Relaxed structures: Fm-3m Ag(110) on Pnma CaMnO3(100)

3 cells of Ag(110) on 1 of CaMnO3(100), with [1-1-2] along [001]; the film is strained by +4.9% and +4.8% in the plane and −2.9% along its normal. The learned potential PET-MAD placed the film on the substrate, for up to three pairs of terminations. DFT then relaxed up to 6 Å on each side of the interface, with the rest of the substrate held and the rest of the film rigid, and the same atoms of each slab alone.

The interface (Ag24Ca18Mn18O54), relaxed in r2SCAN+rVV10:
114
Lattice="5.2433 0 0 0 7.4096 0 0 0 48" pbc="T T F"
O 3.852 0.114 6.634
O 3.85 3.588 6.632
Ca 2.809 5.558 7.261
O 0.486 1.853 7.606
Ca 2.747 1.854 7.664
O 5.153 5.556 7.685
Mn 5.177 0.063 7.775
Mn 5.176 3.644 7.773
O 1.608 3.945 8.652
O 1.608 7.17 8.652
O 4.223 0.237 9.318
O 4.223 3.466 9.317
Ca 0.082 5.557 10.103
O 2.292 1.852 10.211
Mn 2.635 0.012 10.282
Mn 2.635 3.693 10.283
O 2.973 5.557 10.351
Ca 0.003 1.853 10.574
O 1.123 3.947 11.411
O 1.124 7.167 11.411
O 3.726 0.252 11.856
O 3.726 3.454 11.855
Ca 2.583 5.557 12.745
O 0.352 1.852 12.902
Mn 0 0 12.954
Mn 0 3.705 12.954
O 4.891 5.557 13.006
Ca 2.66 1.852 13.163
O 1.523 3.966 14.064
O 1.523 7.148 14.064
O 4.145 0.262 14.484
O 4.145 3.443 14.484
Ca 0.039 5.557 15.386
O 2.27 1.852 15.543
Mn 2.622 0 15.595
Mn 2.622 3.705 15.595
O 2.974 5.557 15.646
Ca 5.205 1.852 15.804
O 1.099 3.966 16.705
O 1.099 7.148 16.705
O 3.72 0.262 17.125
O 3.72 3.443 17.125
Ca 2.583 5.557 18.026
Mn 0 0 18.235
O 0.352 1.852 18.183
Mn 0 3.705 18.235
O 4.891 5.557 18.287
Ca 2.66 1.852 18.444
O 1.523 3.966 19.345
O 1.523 7.148 19.345
O 4.145 0.262 19.765
O 4.145 3.443 19.765
Ca 0.039 5.557 20.666
O 2.27 1.852 20.823
Mn 2.622 0 20.875
Mn 2.622 3.705 20.875
O 2.974 5.557 20.927
Ca 5.205 1.852 21.084
O 1.099 3.966 21.986
O 1.099 7.148 21.986
O 3.72 0.262 22.405
O 3.72 3.443 22.405
Ca 2.583 5.557 23.307
Mn 0 0 23.516
O 0.352 1.852 23.464
Mn 0 3.705 23.516
O 4.891 5.557 23.568
Ca 2.66 1.852 23.725
O 1.534 3.96 24.605
O 1.527 7.15 24.619
O 4.153 0.251 25.054
O 4.161 3.449 25.05
Ca 0.023 5.567 25.917
Mn 2.593 3.726 26.134
O 2.266 1.853 26.166
O 2.938 5.558 26.198
Mn 2.585 7.389 26.155
Ca 5.131 1.843 26.382
O 1.094 3.922 27.249
O 1.098 7.201 27.284
O 3.658 3.517 27.738
O 3.664 0.179 27.769
Ca 2.505 5.542 28.534
Ca 2.373 1.859 28.687
Mn 5.193 3.77 28.83
Mn 5.184 7.353 28.91
O 5.214 1.851 29.037
O 4.765 5.553 29.167
O 1.504 3.771 29.911
O 1.515 7.228 29.975
Ag 4.881 2.503 31.282
Ag 3.115 0.202 31.414
Ag 1.139 5.299 31.418
Ag 2.23 2.728 32.567
Ag 0.397 0.203 32.694
Ag 3.853 5.109 32.658
Ag 4.793 2.668 34.012
Ag 3.005 0.192 34.11
Ag 1.253 5.137 34.108
Ag 2.12 2.641 35.417
Ag 0.389 0.196 35.474
Ag 3.873 5.083 35.465
Ag 2.991 0.152 36.86
Ag 4.739 2.622 36.86
Ag 1.243 5.092 36.86
Ag 0.374 0.158 38.22
Ag 2.122 2.628 38.22
Ag 3.87 5.097 38.22
Ag 2.994 0.155 39.72
Ag 4.741 2.625 39.72
Ag 1.246 5.095 39.72
Ag 0.369 0.155 40.93
Ag 2.117 2.625 40.93
Ag 3.865 5.095 40.93

The strained slab of Fm-3m Ag(110) alone (Ag24), relaxed in r2SCAN+rVV10:
24
Lattice="5.2433 0 0 0 7.4096 0 0 0 23.04" pbc="T T F"
Ag 4.381 2.275 6.742
Ag 0.885 4.745 6.742
Ag 2.633 7.215 6.742
Ag 1.76 2.273 7.943
Ag 3.508 4.743 7.943
Ag 0.012 7.213 7.943
Ag 4.38 2.27 9.459
Ag 0.885 4.74 9.459
Ag 2.632 7.21 9.459
Ag 1.757 2.268 10.801
Ag 3.505 4.738 10.801
Ag 0.009 7.208 10.801
Ag 4.378 2.268 12.228
Ag 0.883 4.738 12.228
Ag 2.631 7.208 12.228
Ag 1.762 2.274 13.588
Ag 3.509 4.744 13.588
Ag 0.014 7.214 13.588
Ag 4.381 2.271 15.088
Ag 0.886 4.741 15.088
Ag 2.633 7.211 15.088
Ag 1.757 2.271 16.298
Ag 3.505 4.741 16.298
Ag 0.009 7.211 16.298
